Relaxed crystal structures

ZrCl (P-3m1), relaxed in vdW-DF3-opt2:
{"group": "P-3m1", "cell": {"a": 3.315, "c": 9.155}, "sites": [["Zr", "2d", "1/3", "2/3", 0.1368], ["Cl", "2d", "1/3", "2/3", 0.6665]]}

ZrCl (R-3m), relaxed in vdW-DF3-opt2:
{"group": "R-3m", "cell": {"a": 3.411, "c": 26.499}, "sites": [["Zr", "6c", 0, 0, 0.122], ["Cl", "6c", 0, 0, 0.3896]]}

ZrTe3 (P21/m), relaxed in vdW-DF3-opt2:
{"group": "P2_1/m", "cell": {"a": 5.91, "b": 3.888, "c": 10.152, "beta": 97.74}, "sites": [["Zr", "2e", 0.2891, 0.25, 0.6689], ["Te", "2e", 0.7634, 0.25, 0.5556], ["Te", "2e", 0.4274, 0.25, 0.1655], ["Te", "2e", 0.9121, 0.25, 0.1603]]}

ZrBr (R-3m), relaxed in vdW-DF3-opt2:
{"group": "R-3m", "cell": {"a": 3.497, "c": 28.03}, "sites": [["Zr", "6c", 0, 0, 0.2082], ["Br", "6c", 0, 0, 0.3908]]}

Zr2NbMoCl2 (P4mm), relaxed in vdW-DF3-opt2:
{"group": "P4mm", "cell": {"a": 3.243, "c": 11.147}, "sites": [["Cl", "1a", 0, 0, 0.126], ["Zr", "1b", 0.5, 0.5, 0.2682], ["Nb", "1a", 0, 0, 0.4467], ["Mo", "1b", 0.5, 0.5, 0.5738], ["Zr", "1a", 0, 0, 0.7323], ["Cl", "1b", 0.5, 0.5, 0.883]]}

ZrTe2Se (P21/m), relaxed in vdW-DF3-opt2:
{"group": "P2_1/m", "cell": {"a": 5.818, "b": 3.838, "c": 9.945, "beta": 100.24}, "sites": [["Zr", "2e", 0.2709, 0.25, 0.6455], ["Se", "2e", 0.7699, 0.25, 0.5512], ["Te", "2e", 0.4193, 0.25, 0.1847], ["Te", "2e", 0.8876, 0.25, 0.1547]]}

ZrTe3 (Cmcm), relaxed in vdW-DF3-opt2:
{"group": "Cmcm", "cell": {"a": 4.36, "b": 23.506, "c": 4.383}, "sites": [["Zr", "4c", 0, 0.1634, 0.25], ["Te", "4c", 0, 0.2915, 0.25], ["Te", "4c", 0, 0.9244, 0.25], ["Te", "4c", 0, 0.5756, 0.25]]}

Zr3CCl4 (P3m1), relaxed in vdW-DF3-opt2:
{"group": "P3m1", "cell": {"a": 3.405, "c": 15.349}, "sites": [["C", "1a", 0, 0, 0], ["Zr", "1b", "1/3", "2/3", 0.0781], ["Zr", "1c", "2/3", "1/3", 0.9219], ["Cl", "1c", "2/3", "1/3", 0.1947], ["Cl", "1b", "1/3", "2/3", 0.8052], ["Cl", "1a", 0, 0, 0.389], ["Cl", "1a", 0, 0, 0.6107], ["Zr", "1b", "1/3", "2/3", 0.4998]]}

Zr4ONCl4 (P-3m1), relaxed in vdW-DF3-opt2:
{"group": "P-3m1", "cell": {"a": 3.431, "c": 17.47}, "sites": [["N", "1a", 0, 0, 0], ["O", "1b", 0, 0, 0.5], ["Zr", "2d", "1/3", "2/3", 0.064], ["Zr", "2d", "1/3", "2/3", 0.5631], ["Cl", "2d", "1/3", "2/3", 0.8348], ["Cl", "2d", "1/3", "2/3", 0.3367]]}

Zr4PSCl4 (P-3m1), relaxed in vdW-DF3-opt2:
{"group": "P-3m1", "cell": {"a": 3.701, "c": 17.787}, "sites": [["P", "1a", 0, 0, 0], ["S", "1b", 0, 0, 0.5], ["Zr", "2d", "1/3", "2/3", 0.0756], ["Zr", "2d", "1/3", "2/3", 0.5718], ["Cl", "2d", "1/3", "2/3", 0.8295], ["Cl", "2d", "1/3", "2/3", 0.3341]]}

Zr4PSBr4 (P-3m1), relaxed in vdW-DF3-opt2:
{"group": "P-3m1", "cell": {"a": 3.759, "c": 18.788}, "sites": [["P", "1a", 0, 0, 0], ["S", "1b", 0, 0, 0.5], ["Zr", "2d", "1/3", "2/3", 0.0701], ["Zr", "2d", "1/3", "2/3", 0.5668], ["Br", "2d", "1/3", "2/3", 0.8315], ["Br", "2d", "1/3", "2/3", 0.335]]}

Zr4PSBr4 (Pm), relaxed in vdW-DF3-opt2:
{"group": "Pm", "cell": {"a": 6.502, "b": 3.725, "c": 9.457, "beta": 89.77}, "sites": [["P", "1a", 0.997, 0, 0.985], ["S", "1b", 0.5074, 0.5, 0.0197], ["Zr", "1a", 0.3151, 0, 0.1401], ["Zr", "1a", 0.6479, 0, 0.8658], ["Zr", "1b", 0.8528, 0.5, 0.1381], ["Zr", "1b", 0.1922, 0.5, 0.8605], ["Br", "1a", 0.6673, 0, 0.33], ["Br", "1a", 0.3393, 0, 0.6584], ["Br", "1b", 0.1647, 0.5, 0.3389], ["Br", "1b", 0.8328, 0.5, 0.6764]]}

Zr4PSBr4 (Pm), relaxed in LDA:
{"group": "Pm", "cell": {"a": 6.402, "b": 3.676, "c": 9.316, "beta": 89.78}, "sites": [["P", "1a", 0.997, 0, 0.985], ["S", "1b", 0.5044, 0.5, 0.0133], ["Zr", "1a", 0.318, 0, 0.1378], ["Zr", "1a", 0.6494, 0, 0.8624], ["Zr", "1b", 0.8473, 0.5, 0.1363], ["Zr", "1b", 0.1879, 0.5, 0.8569], ["Br", "1a", 0.6655, 0, 0.3289], ["Br", "1a", 0.3383, 0, 0.6558], ["Br", "1b", 0.1637, 0.5, 0.3354], ["Br", "1b", 0.8324, 0.5, 0.673]]}

Zr3PSBr3 (P3m1), relaxed in r2SCAN+rVV10:
{"group": "P3m1", "cell": {"a": 3.751, "c": 15.714}, "sites": [["P", "1a", 0, 0, 0], ["Zr", "1b", "1/3", "2/3", 0.0838], ["Zr", "1c", "2/3", "1/3", 0.9157], ["Br", "1c", "2/3", "1/3", 0.202], ["Br", "1b", "1/3", "2/3", 0.7988], ["Br", "1b", "1/3", "2/3", 0.4043], ["Zr", "1a", 0, 0, 0.5211], ["S", "1c", "2/3", "1/3", 0.6037]]}

Zr4PSI4 (P2/m), relaxed in LDA:
{"group": "P2/m", "cell": {"a": 6.611, "b": 3.833, "c": 9.787, "beta": 90.05}, "sites": [["Zr", "2m", 0.3365, 0, 0.8769], ["Zr", "2n", 0.1692, 0.5, 0.1252], ["P", "1a", 0, 0, 0], ["S", "1e", 0.5, 0.5, 0], ["I", "2m", 0.3331, 0, 0.3312], ["I", "2n", 0.1677, 0.5, 0.6735]]}

Zr4AsSBr4 (P-3m1), relaxed in vdW-DF3-opt2:
{"group": "P-3m1", "cell": {"a": 3.8, "c": 18.83}, "sites": [["As", "1a", 0, 0, 0], ["S", "1b", 0, 0, 0.5], ["Zr", "2d", "1/3", "2/3", 0.0745], ["Zr", "2d", "1/3", "2/3", 0.5657], ["Br", "2d", "1/3", "2/3", 0.8283], ["Br", "2d", "1/3", "2/3", 0.3372]]}
